Relaxed surfaces of ZnAs (Pbca)

Miller indices refer to the conventional cell with roughly a = 5.7 Å, b = 7.2 Å, c = 7.5 Å. A slab's termination, or an adsorbate's site, needn't be the most stable one. Unless it was free, the lattice is the bulk crystal's, which may come from another functional.

A (001) slab (16 As and 16 Zn atoms), relaxed in r2SCAN+rVV10:
32
Lattice="5.649 0 0 0 7.2119 0 0 0 27.2297" pbc="T T F"
As 3.568 3.188 7.067
As 4.905 6.794 7.067
Zn 2.92 0.987 7.628
Zn 5.553 4.593 7.628
As 0.764 0.545 8.733
As 2.061 4.151 8.733
Zn 5.117 2.563 9.045
Zn 3.356 6.169 9.045
Zn 2.521 2.738 10.692
Zn 0.304 6.344 10.692
As 3.626 0.533 10.98
As 4.848 4.139 10.98
As 0.766 3.065 12.494
As 2.058 6.671 12.494
Zn 5.445 0.814 12.719
Zn 3.029 4.42 12.719
Zn 2.62 0.814 14.511
Zn 0.204 4.42 14.511
As 3.591 3.065 14.735
As 4.883 6.671 14.735
As 0.801 0.533 16.249
As 2.023 4.139 16.249
Zn 5.345 2.738 16.538
Zn 3.128 6.344 16.538
Zn 2.293 2.563 18.185
Zn 0.532 6.169 18.185
As 3.588 0.545 18.496
As 4.885 4.151 18.496
Zn 0.096 0.987 19.602
Zn 2.729 4.593 19.602
As 0.744 3.188 20.162
As 2.081 6.794 20.162

A (111) slab (24 As and 24 Zn atoms), relaxed in r2SCAN+rVV10:
48
Lattice="9.1609 0 0 3.4834 8.7388 0 0 0 25.2815" pbc="T T F"
As 5.679 4.132 7.409
Zn 3.734 5.561 7.713
As 3.812 8.072 7.984
Zn 6.157 1.82 8.138
Zn 7.616 5.328 8.087
As 3.928 0.935 8.224
Zn 1.557 1.417 8.247
As 9.344 3.5 8.585
As 11.06 5.088 9.138
As 7.691 0.321 9.344
As 7.425 7.498 9.287
Zn 9.772 7.045 9.704
As 5.559 4.393 9.934
Zn 4.939 6.91 9.877
Zn 4.587 1.996 10.441
Zn 9.055 1.93 10.692
Zn 7.931 4.255 10.724
Zn 3.087 4.133 11.012
As 2.25 1.744 11.439
Zn 6.514 8.124 11.612
Zn 10.79 8.026 11.862
As 9.389 5.83 11.971
As 3.987 7.444 12.193
As 5.843 1.187 12.484
As 7.706 2.712 12.798
As 3.885 5.194 13.088
As 7.643 6.808 13.311
Zn 6.242 4.612 13.42
Zn 10.519 4.514 13.669
As 2.138 2.155 13.843
Zn 4.784 8.505 14.269
Zn 4.494 1.969 14.589
Zn 9.101 8.383 14.558
Zn 8.962 1.903 14.841
As 11.473 8.245 15.348
Zn 2.932 5.728 15.405
Zn 7.261 5.593 15.578
As 5.858 3.578 15.938
As 9.607 5.14 15.995
As 5.973 7.55 16.143
As 4.206 0.399 16.697
Zn 2.831 2.482 17.034
Zn 7.392 2.079 17.143
As 9.621 2.964 17.058
Zn 9.416 7.31 17.194
As 4.059 4.566 17.298
Zn 4.138 7.076 17.569
As 11.353 8.505 17.873

A (101) slab (24 As and 24 Zn atoms), relaxed in r2SCAN+rVV10:
48
Lattice="7.2119 0 0 0 9.4075 0 0 0 27.1664" pbc="T T F"
As 0.303 6.141 7.352
Zn 2.506 6.919 7.726
As 4.068 8.796 7.838
Zn 4.597 1.73 8.033
As 7.057 1.81 8.097
Zn 1.005 3.943 8.124
Zn 6.139 7.761 8.58
As 4.156 5.512 8.845
As 3.129 3.353 9.156
Zn 0.867 0.173 9.531
Zn 6.489 5.265 9.664
As 3.163 9.117 10.108
As 6.402 2.835 10.287
Zn 2.813 6.554 10.605
Zn 4.312 1.733 10.95
As 6.656 8.416 11.194
As 0.563 6.295 11.537
Zn 2.743 3.646 11.674
Zn 4.42 7.968 12.104
As 0.56 2.739 12.299
As 4.167 5.485 12.523
Zn 0.842 0.254 12.821
Zn 6.421 4.691 13.101
As 4.131 2.009 13.429
As 3.081 9.253 13.737
Zn 0.791 6.571 14.065
Zn 6.37 1.601 14.346
As 3.045 5.777 14.643
As 6.652 8.523 14.867
Zn 2.792 3.294 15.063
Zn 4.469 7.616 15.493
As 6.649 4.967 15.63
As 0.556 2.846 15.972
Zn 2.9 0.121 16.216
Zn 4.399 4.708 16.561
As 0.81 8.427 16.879
As 4.049 2.145 17.058
Zn 0.723 5.997 17.502
Zn 6.345 1.682 17.636
As 4.082 7.909 18.01
As 3.056 5.75 18.322
Zn 1.073 3.501 18.586
Zn 6.207 7.319 19.042
As 0.155 0.045 19.07
Zn 2.615 0.124 19.133
As 3.144 2.466 19.329
Zn 4.706 4.343 19.44
As 6.909 5.121 19.815

A (100) slab (16 As and 16 Zn atoms), relaxed in r2SCAN+rVV10:
32
Lattice="7.2119 0 0 0 7.5226 0 0 0 23.9641" pbc="T T F"
As 4.159 2.94 6.692
As 6.659 6.701 6.692
Zn 2.724 1.375 7.797
Zn 0.882 5.137 7.797
Zn 6.076 2.603 8.128
Zn 4.742 6.364 8.128
As 0.463 0.679 8.37
As 3.143 4.44 8.37
As 4.145 0.688 9.798
As 6.672 4.449 9.798
Zn 2.79 2.784 10.345
Zn 0.816 6.545 10.345
Zn 6.392 1.011 10.75
Zn 4.426 4.772 10.75
As 0.556 2.97 11.379
As 3.05 6.731 11.379
As 4.161 2.97 12.585
As 6.656 6.731 12.585
Zn 2.786 1.011 13.214
Zn 0.82 4.772 13.214
Zn 6.396 2.784 13.619
Zn 4.422 6.545 13.619
As 0.539 0.688 14.166
As 3.067 4.449 14.166
As 4.069 0.679 15.594
As 6.749 4.44 15.594
Zn 2.47 2.603 15.836
Zn 1.136 6.364 15.836
Zn 6.33 1.375 16.167
Zn 4.488 5.137 16.167
As 0.553 2.94 17.272
As 3.053 6.701 17.272
